Relaxed structures: Pm-3m Sc3InN(100) on P3221 SiO2(01-11)

5 cells of Sc3InN(100) on 3 of SiO2(01-11), with [02-1] along [10-1-1]; the film is strained by +3.8% and −2.9% in the plane and +0.1% along its normal. The learned potential PET-MAD placed the film on the substrate, for up to three pairs of terminations. DFT then relaxed up to 6 Å on each side of the interface, with the rest of the substrate held and the rest of the film rigid, and the same atoms of each slab alone.

The interface (15 In, 15 N, 108 O, 45 Sc and 54 Si atoms), relaxed in r2SCAN+rVV10:
237
Lattice="7.311 6.8404 0 -7.311 6.8404 0 0 0 44.8" pbc="T T F"
O -1.329 5.478 6.58
O 3.545 5.478 6.58
O 1.108 12.318 6.58
O -3.066 3.472 7.379
O 1.808 3.472 7.379
O -0.629 10.313 7.379
Si -2.143 4.816 7.695
Si 2.731 4.816 7.695
Si 0.294 11.656 7.695
O -0.113 1.616 7.845
O -2.55 8.456 7.845
O 2.324 8.456 7.845
Si 1.31 2.265 8.265
Si -1.127 9.106 8.265
Si 3.747 9.106 8.265
O -5.008 7.83 8.393
O -0.134 7.83 8.393
O 4.74 7.83 8.393
O -3.228 5.864 8.483
O 1.646 5.864 8.483
Si -3.504 7.403 8.55
Si 1.37 7.403 8.55
Si 6.244 7.403 8.55
O -0.791 12.705 8.483
O -1.294 4.306 9.052
O 3.58 4.306 9.052
O 1.143 11.146 9.052
O 1.1 2.708 9.825
O -1.337 9.549 9.825
O 3.537 9.549 9.825
O -0.722 0.84 10.496
O -3.159 7.68 10.496
O 1.715 7.68 10.496
Si -1.28 4.703 10.584
Si 3.594 4.703 10.584
Si 1.157 11.543 10.584
O -5.162 5.973 10.867
O -0.288 5.973 10.867
O 4.586 5.973 10.867
Si 0.173 2.236 11.018
Si -2.264 9.077 11.018
Si 2.61 9.077 11.018
O -2.695 5.136 11.219
O 2.179 5.136 11.219
O -0.258 11.976 11.219
O -0.857 3.386 11.447
Si -3.714 6.329 11.438
Si 1.16 6.329 11.438
Si 6.034 6.329 11.438
O -3.294 10.226 11.447
O 1.58 10.226 11.447
O 1.107 1.922 12.273
O -1.33 8.762 12.273
O 3.544 8.762 12.273
O -3.767 6.646 13.014
O 1.107 6.646 13.014
O 5.981 6.646 13.014
Si 1.132 2.183 13.869
Si -1.305 9.024 13.869
Si 3.569 9.024 13.869
O -0.762 5.115 14.017
O 4.112 5.115 14.017
O 1.675 11.955 14.017
O -2.782 3.445 14.189
O 2.092 3.444 14.189
O -0.345 10.285 14.189
Si -4.701 6.402 14.304
Si 0.173 6.402 14.304
Si 5.047 6.402 14.304
O -0.345 2.519 14.419
O -2.782 9.36 14.419
O 2.092 9.36 14.419
O -5.636 7.689 14.591
O -0.762 7.689 14.591
O 4.112 7.689 14.591
Si -1.305 3.78 14.74
Si 3.569 3.78 14.74
Si 1.132 10.621 14.74
O -3.767 6.158 15.595
O 1.107 6.158 15.595
O 5.981 6.158 15.595
O -1.33 4.042 16.335
O 3.544 4.042 16.335
O 1.107 10.882 16.335
Si -3.742 6.419 17.19
Si 1.132 6.419 17.19
Si 6.006 6.419 17.19
O 1.675 2.51 17.338
O -0.762 9.351 17.338
O 4.112 9.351 17.338
O -0.345 0.84 17.511
O -2.782 7.68 17.511
O 2.092 7.68 17.511
Si -2.264 3.797 17.626
Si 2.61 3.797 17.626
Si 0.173 10.638 17.626
O -5.219 6.755 17.741
O -0.345 6.755 17.741
O 4.529 6.755 17.741
O -3.199 5.085 17.913
O 1.675 5.085 17.913
O -0.762 11.925 17.913
Si 1.132 1.176 18.061
Si -1.305 8.016 18.061
Si 3.569 8.016 18.061
O -1.33 3.553 18.916
O 3.544 3.553 18.916
O 1.107 10.393 18.916
O 1.107 1.437 19.657
O -1.33 8.277 19.657
O 3.544 8.277 19.657
Si -1.332 3.804 20.52
Si 3.57 3.806 20.503
Si 1.157 10.661 20.521
O 6.58 6.705 20.619
O 1.595 6.752 20.571
O -5.197 5.093 20.848
O -0.368 5.066 20.825
O 4.545 5.052 20.805
Si 0.15 1.181 20.942
O -3.104 6.736 20.92
Si 2.58 7.991 20.9
O 2.077 4.141 20.989
Si -2.205 8.077 21.008
O -2.795 4.137 21.113
O -0.316 10.988 21.107
O -0.824 2.434 21.178
O -3.218 9.313 21.229
O 1.724 9.323 21.225
Si 1.127 5.401 21.321
Si -1.305 12.246 21.376
Si -3.747 5.378 21.51
O 3.587 7.574 22.09
O 0.964 0.971 22.327
O -1.207 8.045 22.288
O 1.199 5.632 22.919
O 5.9 5.743 22.958
O -3.899 5.527 23.127
O -0.693 3.943 23.543
Si 3.527 7.991 23.639
Si 1.006 1.199 23.93
Si -1.316 7.908 23.894
O 4.482 9.257 23.906
O 4.185 4.05 24.008
O 1.983 8.283 23.966
Si 0.182 5.2 24.098
O 1.443 10.858 24.071
O 2.094 2.364 24.232
Si 5.012 5.436 24.271
O -0.868 6.428 24.328
Si -4.902 5.279 24.375
O -2.83 8.204 24.431
O -0.429 1.574 24.644
Si -1.451 2.965 24.633
O -5.903 6.585 24.595
O 3.997 6.726 24.579
O -0.397 8.984 24.731
Si 1.251 9.412 24.92
Si -3.704 9.58 24.862
O 0.905 4.85 25.491
O -1.402 12.209 25.593
O -4.16 5.21 25.842
Sc 0.335 12.788 26.801
Sc 1.918 3.317 26.927
Sc -2.344 4.527 26.955
Sc -3.828 7.26 27.015
Sc -0.708 8.685 27.043
Sc -0.899 1.847 27.145
Sc 3.479 7.282 27.056
Sc 0.589 5.955 27.197
N -5.997 7.991 27.216
Sc -2.355 11.31 27.239
N -1.593 6.615 27.261
N 4.201 9.304 27.321
Sc 2.112 10.14 27.305
N 2.909 5.254 27.358
N -0.054 10.722 27.39
Sc -5.965 7.957 29.341
In -0.132 3.876 29.372
Sc 2.779 5.221 29.429
In -4.488 5.295 29.444
Sc -1.648 6.611 29.385
In 5.731 6.623 29.385
In 1.341 7.971 29.444
In -3.052 9.316 29.406
Sc 4.267 9.373 29.423
Sc -0.117 10.755 29.444
Sc -0.855 1.829 31.639
Sc 2.069 3.195 31.637
Sc -2.317 4.563 31.637
N 2.801 5.247 31.638
Sc 0.607 5.933 31.639
N -1.586 6.615 31.638
Sc -3.78 7.301 31.639
Sc 3.532 7.299 31.637
N -5.972 7.983 31.638
Sc -0.855 8.667 31.637
N 4.263 9.351 31.638
Sc 2.069 10.037 31.639
N -0.124 10.719 31.638
Sc -2.318 11.405 31.639
Sc 0.607 12.771 31.637
In -0.123 3.878 33.821
In -4.51 5.246 33.821
In 5.726 6.614 33.821
In 1.339 7.982 33.821
In -3.048 9.35 33.821
Sc 2.803 5.248 33.855
Sc -1.584 6.616 33.855
Sc -5.971 7.984 33.855
Sc 4.265 9.352 33.855
Sc -0.122 10.72 33.855
Sc -0.854 1.825 36.076
Sc 2.071 3.192 36.073
Sc -2.316 4.559 36.073
N 2.802 5.242 36.066
Sc 0.608 5.929 36.076
N -1.585 6.61 36.066
Sc -3.779 7.297 36.076
Sc 3.533 7.296 36.073
N -5.972 7.979 36.066
Sc -0.854 8.664 36.073
N 4.264 9.347 36.066
Sc 2.07 10.033 36.076
N -0.123 10.715 36.066
Sc -2.316 11.401 36.076
Sc 0.609 12.768 36.073
In -0.125 3.877 38.153
In -4.512 5.245 38.153
Sc 2.8 5.245 38.24
Sc -1.586 6.613 38.24
In 5.723 6.613 38.153
Sc -5.973 7.981 38.24
In 1.337 7.981 38.153
In -3.05 9.349 38.153
Sc 4.263 9.349 38.24
Sc -0.124 10.717 38.24

The strained slab of Pm-3m Sc3InN(100) alone (15 In, 15 N and 45 Sc atoms), relaxed in r2SCAN+rVV10:
75
Lattice="7.311 6.8404 0 -7.311 6.8404 0 0 0 25.6" pbc="T T F"
Sc 1.988 3.178 7.226
Sc -2.398 4.544 7.223
Sc 3.451 7.282 7.22
Sc -0.939 8.648 7.225
Sc 0.525 12.753 7.226
Sc -0.94 1.805 7.316
Sc 0.524 5.912 7.319
Sc -3.865 7.279 7.317
Sc 1.982 10.015 7.321
Sc -2.401 11.384 7.317
N 2.717 5.226 7.386
N -1.67 6.593 7.386
N -6.056 7.961 7.385
N 4.181 9.328 7.385
N -0.207 10.697 7.387
In -0.204 3.864 9.536
In -4.59 5.232 9.537
In 5.646 6.601 9.536
In 1.259 7.969 9.538
In -3.129 9.336 9.536
Sc 2.723 5.236 9.558
Sc -1.665 6.602 9.559
Sc -6.053 7.971 9.558
Sc 4.184 9.339 9.558
Sc -0.204 10.707 9.558
Sc -0.937 1.815 11.779
Sc 1.988 3.182 11.777
Sc -2.399 4.55 11.777
N 2.72 5.234 11.778
Sc 0.525 5.92 11.779
N -1.667 6.602 11.778
Sc -3.861 7.288 11.779
Sc 3.45 7.286 11.777
N -6.054 7.97 11.778
Sc -0.936 8.654 11.777
N 4.182 9.338 11.778
Sc 1.988 10.024 11.779
N -0.205 10.706 11.778
Sc -2.399 11.392 11.779
Sc 0.526 12.758 11.777
In -0.205 3.865 13.961
In -4.591 5.233 13.961
Sc 2.721 5.235 13.995
Sc -1.665 6.603 13.995
In 5.644 6.601 13.961
Sc -6.052 7.971 13.995
In 1.258 7.969 13.961
In -3.129 9.337 13.961
Sc 4.183 9.339 13.995
Sc -0.203 10.707 13.995
Sc -0.935 1.812 16.216
Sc 1.99 3.178 16.213
Sc -2.397 4.546 16.213
N 2.72 5.229 16.206
Sc 0.527 5.916 16.216
N -1.666 6.597 16.206
Sc -3.86 7.284 16.216
Sc 3.452 7.283 16.213
N -6.053 7.965 16.206
Sc -0.935 8.651 16.213
N 4.183 9.333 16.206
Sc 1.989 10.02 16.216
N -0.204 10.701 16.206
Sc -2.398 11.388 16.216
Sc 0.527 12.755 16.213
In -0.207 3.864 18.292
In -4.593 5.232 18.292
In 5.642 6.6 18.292
In 1.255 7.968 18.292
In -3.131 9.336 18.292
Sc 2.719 5.232 18.38
Sc -1.668 6.6 18.38
Sc -6.054 7.968 18.38
Sc 4.181 9.336 18.38
Sc -0.205 10.704 18.38

The interface (15 In, 15 N, 108 O, 45 Sc and 54 Si atoms), relaxed in r2SCAN+rVV10:
237
Lattice="7.311 6.8404 0 -7.311 6.8404 0 0 0 46.08" pbc="T T F"
O -1.329 5.478 7.122
O 3.545 5.478 7.122
O 1.108 12.318 7.122
O -3.066 3.472 7.921
O 1.808 3.472 7.921
O -0.629 10.313 7.921
Si -2.143 4.816 8.236
Si 2.731 4.816 8.236
Si 0.294 11.656 8.236
O -0.113 1.616 8.386
O -2.55 8.456 8.386
O 2.324 8.456 8.386
Si 1.31 2.265 8.806
Si -1.127 9.106 8.806
Si 3.747 9.106 8.806
O -5.008 7.83 8.935
O -0.134 7.83 8.935
O 4.74 7.83 8.935
O -3.228 5.864 9.025
O 1.646 5.864 9.025
O -0.791 12.705 9.025
Si -3.504 7.403 9.091
Si 1.37 7.403 9.091
Si 6.244 7.403 9.091
O -1.294 4.306 9.594
O 3.58 4.306 9.594
O 1.143 11.146 9.594
O 1.1 2.708 10.367
O -1.337 9.549 10.367
O 3.537 9.549 10.367
O -0.722 0.84 11.037
O -3.159 7.68 11.037
O 1.715 7.68 11.037
Si -1.28 4.703 11.125
Si 3.594 4.703 11.125
Si 1.157 11.543 11.125
O -5.162 5.973 11.409
O -0.288 5.973 11.409
O 4.586 5.973 11.409
Si 0.173 2.236 11.559
Si -2.264 9.077 11.559
Si 2.61 9.077 11.559
O -2.695 5.136 11.76
O 2.179 5.136 11.76
O -0.258 11.976 11.76
O -0.857 3.386 11.988
Si -3.714 6.329 11.979
Si 1.16 6.329 11.979
Si 6.034 6.329 11.979
O -3.294 10.226 11.988
O 1.58 10.226 11.988
O 1.107 1.922 12.814
O -1.33 8.762 12.814
O 3.544 8.762 12.814
O -3.767 6.646 13.555
O 1.107 6.646 13.555
O 5.981 6.646 13.555
Si 1.132 2.183 14.41
Si -1.305 9.024 14.41
Si 3.569 9.024 14.41
O -0.762 5.115 14.558
O 4.112 5.115 14.558
O 1.675 11.955 14.558
O -2.782 3.445 14.73
O 2.092 3.444 14.73
O -0.345 10.285 14.73
Si -4.701 6.402 14.846
Si 0.173 6.402 14.846
Si 5.047 6.402 14.846
O -0.345 2.519 14.961
O -2.782 9.36 14.961
O 2.092 9.36 14.961
O -5.636 7.689 15.133
O -0.762 7.689 15.133
O 4.112 7.689 15.133
Si -1.305 3.78 15.281
Si 3.569 3.78 15.281
Si 1.132 10.621 15.281
O -3.767 6.158 16.136
O 1.107 6.158 16.136
O 5.981 6.158 16.136
O -1.33 4.042 16.877
O 3.544 4.042 16.877
O 1.107 10.882 16.877
Si -3.742 6.419 17.732
Si 1.132 6.419 17.732
Si 6.006 6.419 17.732
O 1.675 2.51 17.88
O -0.762 9.351 17.88
O 4.112 9.351 17.88
O -0.345 0.84 18.052
O -2.782 7.68 18.052
O 2.092 7.68 18.052
Si -2.264 3.797 18.167
Si 2.61 3.797 18.167
Si 0.173 10.638 18.167
O -5.219 6.755 18.282
O -0.345 6.755 18.282
O 4.529 6.755 18.282
O -3.199 5.085 18.454
O 1.675 5.085 18.454
O -0.762 11.925 18.454
Si 1.132 1.176 18.603
Si -1.305 8.016 18.603
Si 3.569 8.016 18.603
O -1.33 3.553 19.458
O 3.544 3.553 19.458
O 1.107 10.393 19.458
O 1.107 1.437 20.198
O -1.33 8.277 20.198
O 3.544 8.277 20.198
Si -1.315 3.848 21.043
Si 1.128 10.643 21.05
Si 3.559 3.83 21.05
O 6.548 6.744 21.109
O 1.728 6.783 21.134
O -3.249 6.761 21.244
O -0.349 5.116 21.326
O -5.26 5.092 21.361
O 4.513 5.099 21.352
Si 0.125 1.208 21.475
Si -2.289 8.04 21.49
Si 2.659 8.054 21.52
O -0.38 10.954 21.513
O -2.8 4.176 21.568
O 2.068 4.165 21.556
O -0.803 2.498 21.74
Si 1.142 5.46 21.844
O -3.208 9.336 21.759
O 1.715 9.342 21.8
Si -1.294 12.247 21.846
Si -3.784 5.402 21.937
O -1.404 7.779 22.807
O 3.654 7.853 22.784
O 0.889 0.986 22.878
O 1.157 5.829 23.4
O -1.218 12.498 23.425
O -3.852 5.529 23.537
Si 1.236 1.191 24.436
O -0.487 4.095 24.438
Si -1.133 8.028 24.374
Si 3.835 8.008 24.393
O 4.273 4.033 24.462
O -4.882 9.099 24.513
O -0.02 9.198 24.477
O -2.455 2.381 24.802
Si 5.254 5.299 24.76
Si 0.389 5.44 24.759
Si -4.575 5.423 24.979
O 4.357 6.63 25.046
O 2.399 8.316 25.043
O -5.701 6.598 25.064
O -0.667 6.65 25.086
O -2.471 8.381 25.248
O 1.981 10.838 25.207
Si -3.598 9.633 25.375
O 0.038 1.723 25.473
Si -1.097 3.006 25.498
Si 1.248 9.39 25.502
O 1.454 5.278 25.918
O -1.072 11.797 25.956
O -3.485 5.646 26.128
Sc -2.58 6.921 27.384
Sc 2.004 5.736 27.701
Sc 0.44 1.565 27.792
Sc 3.446 9.94 27.844
Sc -0.903 11.313 27.803
In -0.978 4.259 27.918
In 0.554 8.573 27.902
In -3.892 9.838 27.91
In 4.867 7.148 28.111
In -5.382 5.756 28.223
Sc -0.222 6.434 29.888
Sc -1.671 9.146 29.929
Sc 1.24 3.684 29.97
Sc -3.106 5.075 30.041
Sc 4.154 5.054 30.025
N 1.958 5.745 30.031
N -2.378 7.108 30.017
Sc -4.567 7.803 30.004
Sc 2.697 7.797 30.02
N 0.515 1.632 30.051
Sc -1.684 2.308 30.099
N 3.441 9.854 30.059
Sc 1.239 10.544 30.105
N -0.967 11.215 30.1
Sc -0.263 13.281 30.118
Sc 1.947 5.734 32.23
Sc -2.37 7.129 32.228
Sc 0.542 1.662 32.25
In -0.934 4.387 32.251
In -5.326 5.758 32.276
In 4.885 7.108 32.294
In 0.511 8.466 32.254
In -3.871 9.845 32.254
Sc 3.437 9.852 32.255
Sc -0.98 11.181 32.261
N 0.516 1.639 34.469
Sc -1.678 2.325 34.47
Sc 1.247 3.691 34.468
Sc -3.14 5.059 34.468
Sc 4.171 5.061 34.47
N 1.978 5.744 34.469
Sc -0.216 6.429 34.47
N -2.408 7.112 34.469
Sc -4.602 7.797 34.47
Sc 2.709 7.796 34.468
Sc -1.678 9.164 34.468
N 3.44 9.848 34.469
Sc 1.246 10.533 34.47
N -0.946 11.216 34.469
Sc -0.215 13.268 34.468
Sc 0.518 1.641 36.689
In -0.944 4.373 36.706
In -5.331 5.742 36.706
Sc 1.981 5.745 36.689
Sc -2.406 7.113 36.689
In 4.905 7.11 36.706
In 0.518 8.478 36.706
In -3.868 9.846 36.706
Sc 3.443 9.849 36.689
Sc -0.944 11.217 36.689
N 0.513 1.63 38.861
Sc -1.682 2.316 38.933
Sc 4.167 5.052 38.933
N 1.975 5.734 38.861
Sc -0.22 6.42 38.933
N -2.412 7.102 38.861
Sc -4.607 7.788 38.933
N 3.437 9.838 38.861
Sc 1.242 10.524 38.933
N -0.949 11.206 38.861
Sc 1.245 3.687 39.022
Sc -3.141 5.055 39.022
Sc 2.707 7.791 39.022
Sc -1.679 9.159 39.022
Sc -0.217 13.263 39.022

The strained slab of Pm-3m Sc3InN(100) alone (15 In, 15 N and 45 Sc atoms), relaxed in r2SCAN+rVV10:
75
Lattice="7.311 6.8404 0 -7.311 6.8404 0 0 0 25.6" pbc="T T F"
Sc 0.593 1.646 7.189
Sc 2.054 5.75 7.19
Sc -2.332 7.118 7.189
Sc 3.517 9.855 7.19
Sc -0.87 11.222 7.189
In -0.87 4.382 7.294
In -5.257 5.75 7.294
In 4.979 7.118 7.294
In 0.592 8.486 7.294
In -3.795 9.854 7.294
N 0.592 1.646 9.382
Sc -1.601 2.33 9.373
Sc 1.323 3.698 9.361
Sc -3.063 5.066 9.36
Sc 4.248 5.066 9.373
N 2.054 5.751 9.382
Sc -0.139 6.434 9.373
N -2.333 7.119 9.382
Sc -4.526 7.802 9.373
Sc 2.785 7.803 9.36
Sc -1.601 9.171 9.361
N 3.516 9.855 9.382
Sc 1.323 10.539 9.373
N -0.87 11.223 9.382
Sc -0.139 13.275 9.36
Sc 0.592 1.646 11.599
In -0.87 4.383 11.619
In -5.257 5.751 11.619
Sc 2.054 5.751 11.599
Sc -2.332 7.119 11.599
In 4.979 7.119 11.619
In 0.592 8.487 11.619
In -3.795 9.855 11.619
Sc 3.517 9.855 11.599
Sc -0.87 11.223 11.599
N 0.593 1.647 13.824
Sc -1.601 2.332 13.825
Sc 1.323 3.699 13.823
Sc -3.063 5.067 13.823
Sc 4.247 5.069 13.825
N 2.055 5.751 13.824
Sc -0.139 6.437 13.825
N -2.332 7.119 13.824
Sc -4.526 7.805 13.825
Sc 2.785 7.803 13.823
Sc -1.601 9.171 13.823
N 3.517 9.855 13.824
Sc 1.323 10.541 13.825
N -0.87 11.223 13.824
Sc -0.139 13.275 13.823
Sc 0.595 1.648 16.044
Sc 2.057 5.752 16.044
Sc -2.33 7.12 16.044
Sc 3.519 9.856 16.044
Sc -0.867 11.225 16.044
In -0.868 4.381 16.061
In -5.254 5.749 16.061
In 4.981 7.117 16.061
In 0.595 8.485 16.061
In -3.792 9.853 16.061
N 0.589 1.637 18.217
N 2.052 5.741 18.217
N -2.335 7.109 18.217
N 3.514 9.845 18.217
N -0.873 11.213 18.217
Sc -1.606 2.323 18.288
Sc 4.243 5.059 18.288
Sc -0.143 6.427 18.288
Sc -4.53 7.795 18.288
Sc 1.319 10.531 18.288
Sc 1.322 3.694 18.378
Sc -3.065 5.062 18.378
Sc 2.784 7.798 18.378
Sc -1.603 9.166 18.378
Sc -0.141 13.271 18.378
